Relaxed point defects in SiTe3Mg2Li2Sr2 (P-3m1)

Each is one defect in a periodic cell, named by the atoms that it adds and removes. Nearby atoms may have rearranged, and its site needn't be the most stable one. Unless it was free, the lattice is the bulk crystal's, which may come from another functional.

One Te vacancy (Li14Mg14Si7Sr14Te20), relaxed in r2SCAN:
69
Lattice="9.1868 7.956 0 2.2967 -11.934 0 6.8901 19.89 -15.435" pbc="T T T"
Si 9.187 7.958 -15.415
Si 11.482 11.933 -15.415
Si 16.079 19.889 -15.415
Mg 11.487 14.585 -14.626
Mg 16.082 14.59 -14.627
Mg 9.184 18.562 -14.626
Mg 13.78 18.568 -14.626
Mg 11.478 22.545 -14.627
Mg 16.077 22.536 -14.627
Mg 9.187 10.608 -14.378
Li 16.077 11.934 -12.755
Li 9.183 15.913 -12.755
Li 13.781 15.908 -12.755
Li 11.486 19.893 -12.755
Li 9.189 7.99 -12.746
Li 6.918 11.915 -12.746
Li 11.453 11.919 -12.746
Te 6.903 6.643 -11.696
Te 11.476 6.646 -11.695
Te 13.762 10.613 -11.696
Te 6.895 14.568 -11.696
Te 11.474 14.571 -11.695
Te 13.798 18.563 -11.695
Sr 6.883 1.328 -9.712
Sr 9.189 5.297 -9.712
Sr 6.909 9.292 -9.727
Sr 11.466 9.293 -9.727
Sr 9.186 13.239 -9.727
Sr 13.786 13.265 -9.712
Sr 11.483 17.238 -9.719
Te 6.89 3.978 -7.721
Te 11.487 3.957 -7.74
Te 4.61 7.969 -7.74
Te 9.188 7.963 -7.737
Te 13.761 7.963 -7.74
Te 6.896 11.93 -7.737
Te 11.477 11.931 -7.737
Sr 6.887 -1.321 -5.738
Sr 9.19 2.648 -5.733
Sr 4.588 2.651 -5.733
Sr 6.892 6.635 -5.733
Sr 11.481 6.625 -5.738
Sr 9.187 10.608 -5.727
Sr 11.489 14.586 -5.738
Te 4.593 -2.652 -3.754
Te 6.888 1.325 -3.751
Te 4.594 5.306 -3.751
Te 9.188 5.303 -3.751
Te 11.488 1.322 -3.744
Te 6.891 9.288 -3.744
Te 11.478 9.28 -3.744
Li 6.899 -3.971 -2.688
Li 4.583 0.004 -2.688
Li 9.187 0.002 -2.679
Li 2.298 3.977 -2.679
Li 6.89 3.978 -2.693
Li 11.485 3.967 -2.688
Li 9.185 7.955 -2.679
Mg 2.298 -6.673 -0.797
Mg 6.891 -6.625 -0.812
Mg 4.593 -2.652 -0.817
Mg 9.223 -2.629 -0.797
Mg 2.259 1.346 -0.797
Mg 6.885 1.324 -0.812
Mg 9.191 5.301 -0.812
Si 2.299 -3.986 -0.004
Si 6.896 -3.972 -0.004
Si 4.585 0.002 -0.004
Si 6.89 3.978 -0.003
